Relaxed structures from a DFT study of CHC adsorbed on Ni/Si-terminated NiSi(111)

They can include metastable forms and reference structures, such as a clean host or a free molecule. Learned potentials proposed many of the starting structures, and made any amorphous part.

A slab (C2HNi42Si48), relaxed in rev-vdW-DF2 with the first 51 atoms held:
93
Lattice="12.2077 0 0 -3.6401 9.4845 0 0 0 22.5" pbc="T T F"
Si 10.925 0.632 6
Si 5.643 3.794 6
Si 0.36 6.955 6
Ni 10.224 2.833 6.214
Ni 4.942 5.995 6.214
Ni -0.341 9.156 6.214
Si 5.426 0.475 6.349
Si 0.144 3.637 6.349
Si 7.069 6.798 6.349
Si 1.746 1.488 6.425
Si 8.671 4.65 6.425
Si 3.389 7.811 6.425
Ni 3.874 2.291 6.56
Ni -1.409 5.453 6.56
Ni 5.516 8.614 6.56
Si 8.455 1.331 6.774
Si 3.172 4.492 6.774
Si -2.11 7.654 6.774
Ni 6.365 2.25 7.511
Ni 1.083 5.412 7.511
Ni 8.008 8.573 7.511
Ni -0.119 1.743 7.78
Ni 6.806 4.905 7.78
Ni 1.523 8.066 7.78
Si 9.998 2.662 8.517
Si 4.716 5.824 8.517
Si -0.567 8.985 8.517
Ni 2.372 1.702 8.731
Ni 9.297 4.863 8.731
Ni 4.015 8.025 8.731
Si 6.102 0.357 8.942
Si 4.499 2.505 8.866
Si 0.82 3.518 8.942
Si -0.783 5.667 8.866
Si 7.745 6.68 8.942
Si 6.142 8.828 8.866
Ni 8.229 1.16 9.077
Ni 2.947 4.321 9.077
Ni -2.336 7.483 9.077
Si 0.603 0.2 9.291
Si 7.528 3.361 9.291
Si 2.246 6.522 9.291
Ni 10.721 1.119 10.028
Ni 5.438 4.28 10.028
Ni 0.156 7.441 10.028
Ni 4.236 0.612 10.297
Ni -1.046 3.773 10.297
Ni 5.879 6.934 10.297
Si 2.147 1.531 11.033
Si 9.072 4.692 11.033
Si 3.789 7.854 11.033
Ni 6.729 0.564 11.215
Ni 1.435 3.731 11.235
Ni 8.368 6.872 11.227
Si 8.857 1.375 11.409
Si 3.578 4.517 11.41
Si -1.701 7.677 11.414
Si 5.174 2.367 11.488
Si -0.109 5.553 11.459
Si 6.818 8.683 11.465
Ni 7.31 3.183 11.6
Ni 2.027 6.339 11.581
Ni -3.247 9.481 11.558
Si -0.309 2.224 11.817
Si 6.582 5.4 11.795
Si 1.341 8.562 11.796
Ni -0.774 9.476 12.529
Ni 9.757 3.147 12.613
Ni 4.467 6.317 12.558
Ni -2.007 5.804 12.835
Ni 4.919 8.923 12.841
Ni 3.288 2.624 12.85
Si 6.554 0.32 13.627
Si 1.269 3.491 13.618
Si 8.167 6.563 13.621
Ni 5.72 2.56 13.722
Ni 0.468 5.744 13.689
Ni 7.437 8.822 13.695
Si 0.991 0.091 13.923
Si 9.621 1.058 13.94
Ni -0.425 1.892 14.047
Si 7.748 3.49 13.989
Si 4.141 4.42 14.032
Ni 6.296 5.136 14
Si 2.583 6.447 13.954
Si -1.064 7.589 14.013
Ni 1.134 8.224 13.985
Si 4.206 0.935 14.249
Si -1.058 4.238 14.244
Si 5.815 7.313 14.274
C 9.215 2.679 14.714
C 10.467 3.038 15.418
H 10.624 2.8 16.473

A slab (C2HNi42Si48), relaxed in rev-vdW-DF2 with the first 51 atoms held:
93
Lattice="12.2077 0 0 -3.6401 9.4845 0 0 0 22.5" pbc="T T F"
Si 10.925 0.632 6
Si 5.643 3.794 6
Si 0.36 6.955 6
Ni 10.224 2.833 6.214
Ni 4.942 5.995 6.214
Ni -0.341 9.156 6.214
Si 5.426 0.475 6.349
Si 0.144 3.637 6.349
Si 7.069 6.798 6.349
Si 1.746 1.488 6.425
Si 8.671 4.65 6.425
Si 3.389 7.811 6.425
Ni 3.874 2.291 6.56
Ni -1.409 5.453 6.56
Ni 5.516 8.614 6.56
Si 8.455 1.331 6.774
Si 3.172 4.492 6.774
Si -2.11 7.654 6.774
Ni 6.365 2.25 7.511
Ni 1.083 5.412 7.511
Ni 8.008 8.573 7.511
Ni -0.119 1.743 7.78
Ni 6.806 4.905 7.78
Ni 1.523 8.066 7.78
Si 9.998 2.662 8.517
Si 4.716 5.824 8.517
Si -0.567 8.985 8.517
Ni 2.372 1.702 8.731
Ni 9.297 4.863 8.731
Ni 4.015 8.025 8.731
Si 6.102 0.357 8.942
Si 4.499 2.505 8.866
Si 0.82 3.518 8.942
Si -0.783 5.667 8.866
Si 7.745 6.68 8.942
Si 6.142 8.828 8.866
Ni 8.229 1.16 9.077
Ni 2.947 4.321 9.077
Ni -2.336 7.483 9.077
Si 0.603 0.2 9.291
Si 7.528 3.361 9.291
Si 2.246 6.522 9.291
Ni 10.721 1.119 10.028
Ni 5.438 4.28 10.028
Ni 0.156 7.441 10.028
Ni 4.236 0.612 10.297
Ni -1.046 3.773 10.297
Ni 5.879 6.934 10.297
Si 2.147 1.531 11.033
Si 9.072 4.692 11.033
Si 3.789 7.854 11.033
Ni 6.727 0.538 11.221
Ni 8.368 6.88 11.209
Si 8.864 1.32 11.42
Ni 1.399 3.728 11.38
Si 3.55 4.502 11.4
Si -1.698 7.613 11.434
Si 5.19 2.366 11.457
Si -0.085 5.547 11.508
Si 6.807 8.679 11.502
Ni 7.312 3.155 11.573
Ni 2.058 6.355 11.584
Ni -3.257 9.468 11.576
Si -0.335 2.185 11.786
Si 6.647 5.386 11.775
Si 1.307 8.549 11.774
Ni 9.757 3.12 12.525
Ni 4.54 6.309 12.494
Ni -0.813 9.42 12.518
Ni 3.299 2.544 12.78
Ni -1.963 5.753 12.9
Ni 4.912 8.929 12.884
Si 6.522 0.329 13.604
Si 8.191 6.57 13.618
Ni 5.696 2.521 13.715
Ni 0.83 5.459 13.65
Ni 7.337 8.797 13.73
Si 7.841 3.18 13.949
Si 4.208 4.375 13.882
Ni -0.533 1.78 13.993
Si 1.428 2.963 14.045
Si -0.956 4.017 14.026
Ni 6.413 5.001 13.958
Si 2.817 6.878 13.963
Ni 1.07 8.26 13.96
Si -2.732 9.466 13.951
Si 9.466 1.231 14.06
Si -1.07 7.547 14.074
Si 4.121 0.95 14.241
Si 5.82 7.183 14.28
C 2.743 5.2 14.793
C 1.662 4.425 15.245
H 1.056 4.637 16.134

A slab (C2HNi42Si48), relaxed in rev-vdW-DF2 with the first 51 atoms held:
93
Lattice="12.2077 0 0 -3.6401 9.4845 0 0 0 22.5" pbc="T T F"
Si 10.925 0.632 6
Si 5.643 3.794 6
Si 0.36 6.955 6
Ni 10.224 2.833 6.214
Ni 4.942 5.995 6.214
Ni -0.341 9.156 6.214
Si 5.426 0.475 6.349
Si 0.144 3.637 6.349
Si 7.069 6.798 6.349
Si 1.746 1.488 6.425
Si 8.671 4.65 6.425
Si 3.389 7.811 6.425
Ni 3.874 2.291 6.56
Ni -1.409 5.453 6.56
Ni 5.516 8.614 6.56
Si 8.455 1.331 6.774
Si 3.172 4.492 6.774
Si -2.11 7.654 6.774
Ni 6.365 2.25 7.511
Ni 1.083 5.412 7.511
Ni 8.008 8.573 7.511
Ni -0.119 1.743 7.78
Ni 6.806 4.905 7.78
Ni 1.523 8.066 7.78
Si 9.998 2.662 8.517
Si 4.716 5.824 8.517
Si -0.567 8.985 8.517
Ni 2.372 1.702 8.731
Ni 9.297 4.863 8.731
Ni 4.015 8.025 8.731
Si 6.102 0.357 8.942
Si 4.499 2.505 8.866
Si 0.82 3.518 8.942
Si -0.783 5.667 8.866
Si 7.745 6.68 8.942
Si 6.142 8.828 8.866
Ni 8.229 1.16 9.077
Ni 2.947 4.321 9.077
Ni -2.336 7.483 9.077
Si 0.603 0.2 9.291
Si 7.528 3.361 9.291
Si 2.246 6.522 9.291
Ni 10.721 1.119 10.028
Ni 5.438 4.28 10.028
Ni 0.156 7.441 10.028
Ni 4.236 0.612 10.297
Ni -1.046 3.773 10.297
Ni 5.879 6.934 10.297
Si 2.147 1.531 11.033
Si 9.072 4.692 11.033
Si 3.789 7.854 11.033
Ni 8.37 6.884 11.209
Ni 6.707 0.569 11.285
Ni 1.426 3.727 11.289
Si 8.865 1.341 11.411
Si 5.188 2.387 11.421
Si 3.572 4.512 11.423
Si -1.702 7.695 11.411
Si -0.141 5.541 11.5
Ni 2.014 6.307 11.544
Si 6.815 8.688 11.498
Ni 0.376 0.014 11.566
Ni 7.342 3.182 11.573
Si -0.304 2.226 11.799
Si 6.61 5.398 11.795
Si 1.315 8.523 11.81
Ni 9.808 3.153 12.524
Ni -0.794 9.469 12.549
Ni 4.405 6.268 12.696
Ni 3.305 2.534 12.767
Ni -2.037 5.837 12.859
Ni 4.924 8.921 12.85
Ni 5.875 2.496 13.572
Si 8.158 6.677 13.608
Si 6.567 0.223 13.664
Si 1.136 3.717 13.733
Ni 0.371 5.871 13.727
Ni 7.307 8.903 13.741
Si 0.856 0.082 13.906
Si 7.949 3.298 13.932
Si 2.491 6.707 13.856
Si 9.487 1.277 14.018
Ni -0.52 1.964 13.987
Si 4.357 4.264 13.986
Ni 6.456 5.055 13.995
Ni 1.014 8.353 14.036
Si -1.161 7.679 14.054
Si 4.32 1.054 14.336
Si -1.202 4.176 14.319
Si 5.83 7.261 14.307
C 2.787 3.415 14.598
C 2.937 2.084 15.018
H 2.039 1.566 15.395

A slab (C2HNi42Si48), relaxed in rev-vdW-DF2 with the first 51 atoms held:
93
Lattice="12.2077 0 0 -3.6401 9.4845 0 0 0 22.5" pbc="T T F"
Si 10.925 0.632 6
Si 5.643 3.794 6
Si 0.36 6.955 6
Ni 10.224 2.833 6.214
Ni 4.942 5.995 6.214
Ni -0.341 9.156 6.214
Si 5.426 0.475 6.349
Si 0.144 3.637 6.349
Si 7.069 6.798 6.349
Si 1.746 1.488 6.425
Si 8.671 4.65 6.425
Si 3.389 7.811 6.425
Ni 3.874 2.291 6.56
Ni -1.409 5.453 6.56
Ni 5.516 8.614 6.56
Si 8.455 1.331 6.774
Si 3.172 4.492 6.774
Si -2.11 7.654 6.774
Ni 6.365 2.25 7.511
Ni 1.083 5.412 7.511
Ni 8.008 8.573 7.511
Ni -0.119 1.743 7.78
Ni 6.806 4.905 7.78
Ni 1.523 8.066 7.78
Si 9.998 2.662 8.517
Si 4.716 5.824 8.517
Si -0.567 8.985 8.517
Ni 2.372 1.702 8.731
Ni 9.297 4.863 8.731
Ni 4.015 8.025 8.731
Si 6.102 0.357 8.942
Si 4.499 2.505 8.866
Si 0.82 3.518 8.942
Si -0.783 5.667 8.866
Si 7.745 6.68 8.942
Si 6.142 8.828 8.866
Ni 8.229 1.16 9.077
Ni 2.947 4.321 9.077
Ni -2.336 7.483 9.077
Si 0.603 0.2 9.291
Si 7.528 3.361 9.291
Si 2.246 6.522 9.291
Ni 10.721 1.119 10.028
Ni 5.438 4.28 10.028
Ni 0.156 7.441 10.028
Ni 4.236 0.612 10.297
Ni -1.046 3.773 10.297
Ni 5.879 6.934 10.297
Si 2.147 1.531 11.033
Si 9.072 4.692 11.033
Si 3.789 7.854 11.033
Ni 6.724 0.539 11.223
Ni 8.384 6.888 11.206
Ni 1.424 3.712 11.293
Si 8.86 1.325 11.412
Si 5.202 2.367 11.441
Si 3.568 4.5 11.437
Si -1.698 7.678 11.402
Si -0.11 5.532 11.514
Si 6.81 8.682 11.502
Ni 0.376 0.01 11.58
Ni 7.317 3.17 11.574
Ni 2.026 6.323 11.588
Si -0.343 2.214 11.785
Si 6.636 5.396 11.777
Si 1.297 8.554 11.794
Ni 9.756 3.129 12.518
Ni 4.494 6.29 12.542
Ni -0.821 9.464 12.557
Ni 3.334 2.573 12.779
Ni -2.004 5.8 12.848
Ni 4.908 8.927 12.864
Si 6.525 0.304 13.62
Si 8.185 6.667 13.601
Ni 5.74 2.532 13.694
Ni 7.319 8.879 13.74
Si 1.355 3.108 13.782
Ni 0.372 5.742 13.832
Si 2.6 6.695 13.874
Si 0.881 0.046 13.959
Si 9.453 1.253 14.045
Ni -0.545 1.881 13.994
Si 7.871 3.195 13.953
Si 4.324 4.339 14.009
Ni 6.477 5.041 13.966
Si -1.128 7.604 14.038
Ni 1.049 8.3 14.001
Si -1.159 4.069 14.2
Si 4.164 0.995 14.267
Si 5.83 7.226 14.277
C 1.662 4.697 14.712
C 2.963 5.16 15.093
H 3.206 5.545 16.093

A slab (C2HNi42Si48), relaxed in rev-vdW-DF2 with the first 51 atoms held:
93
Lattice="12.2077 0 0 -3.6401 9.4845 0 0 0 22.5" pbc="T T F"
Si 10.925 0.632 6
Si 5.643 3.794 6
Si 0.36 6.955 6
Ni 10.224 2.833 6.214
Ni 4.942 5.995 6.214
Ni -0.341 9.156 6.214
Si 5.426 0.475 6.349
Si 0.144 3.637 6.349
Si 7.069 6.798 6.349
Si 1.746 1.488 6.425
Si 8.671 4.65 6.425
Si 3.389 7.811 6.425
Ni 3.874 2.291 6.56
Ni -1.409 5.453 6.56
Ni 5.516 8.614 6.56
Si 8.455 1.331 6.774
Si 3.172 4.492 6.774
Si -2.11 7.654 6.774
Ni 6.365 2.25 7.511
Ni 1.083 5.412 7.511
Ni 8.008 8.573 7.511
Ni -0.119 1.743 7.78
Ni 6.806 4.905 7.78
Ni 1.523 8.066 7.78
Si 9.998 2.662 8.517
Si 4.716 5.824 8.517
Si -0.567 8.985 8.517
Ni 2.372 1.702 8.731
Ni 9.297 4.863 8.731
Ni 4.015 8.025 8.731
Si 6.102 0.357 8.942
Si 4.499 2.505 8.866
Si 0.82 3.518 8.942
Si -0.783 5.667 8.866
Si 7.745 6.68 8.942
Si 6.142 8.828 8.866
Ni 8.229 1.16 9.077
Ni 2.947 4.321 9.077
Ni -2.336 7.483 9.077
Si 0.603 0.2 9.291
Si 7.528 3.361 9.291
Si 2.246 6.522 9.291
Ni 10.721 1.119 10.028
Ni 5.438 4.28 10.028
Ni 0.156 7.441 10.028
Ni 4.236 0.612 10.297
Ni -1.046 3.773 10.297
Ni 5.879 6.934 10.297
Si 2.147 1.531 11.033
Si 9.072 4.692 11.033
Si 3.789 7.854 11.033
Ni 6.719 0.565 11.228
Ni 1.448 3.711 11.217
Ni 8.34 6.898 11.318
Si 8.853 1.351 11.397
Si 3.582 4.503 11.404
Si -0.075 5.532 11.447
Si -1.702 7.675 11.385
Si 6.807 8.717 11.445
Si 5.176 2.375 11.475
Ni 0.392 0.009 11.56
Ni 7.318 3.194 11.641
Ni 2.039 6.327 11.574
Si -0.322 2.221 11.794
Si 6.591 5.375 11.816
Si 1.328 8.546 11.792
Ni 9.763 3.123 12.536
Ni 4.486 6.299 12.57
Ni -0.81 9.45 12.582
Ni -1.966 5.728 12.724
Ni 3.279 2.597 12.845
Ni 4.926 8.943 12.826
Si 6.53 0.262 13.621
Si 1.256 3.467 13.614
Ni 5.693 2.505 13.699
Ni 0.426 5.689 13.696
Ni 7.409 8.918 13.679
Si 0.974 0.286 13.89
Si 2.553 6.383 13.94
Si 8.656 7.044 13.871
Si 9.505 1.206 14.038
Ni -0.548 1.934 14.001
Si 7.868 2.967 14.036
Si 4.114 4.388 14.015
Si -1.063 7.513 13.99
Ni 1.121 8.187 13.991
Ni 6.278 5.042 14.059
Si 5.925 7.288 14.101
Si -1.127 4.117 14.211
Si 4.183 0.912 14.285
C 8.001 5.639 14.798
C 7.811 4.398 15.314
H 7.615 4.179 16.37
